Relaxed crystal structures

BiAuS2 (R-3m), relaxed in r2SCAN:
{"group": "R-3m", "cell": {"a": 4.05, "c": 18.369}, "sites": [["Au", "3a", 0, 0, 0], ["Bi", "3b", 0, 0, 0.5], ["S", "6c", 0, 0, 0.2556]]}

Ca2BiI (R-3m), relaxed in r2SCAN:
{"group": "R-3m", "cell": {"a": 4.685, "c": 22.697}, "sites": [["I", "3a", 0, 0, 0], ["Bi", "3b", 0, 0, 0.5], ["Ca", "6c", 0, 0, 0.2364]]}

BiCuS2 (R-3m), relaxed in r2SCAN:
{"group": "R-3m", "cell": {"a": 3.892, "c": 18.167}, "sites": [["Cu", "3a", 0, 0, 0], ["Bi", "3b", 0, 0, 0.5], ["S", "6c", 0, 0, 0.2616]]}

CsBiS2 (R-3m), relaxed in r2SCAN:
{"group": "R-3m", "cell": {"a": 4.186, "c": 24.301}, "sites": [["Cs", "3a", 0, 0, 0], ["Bi", "3b", 0, 0, 0.5], ["S", "6c", 0, 0, 0.2301]]}
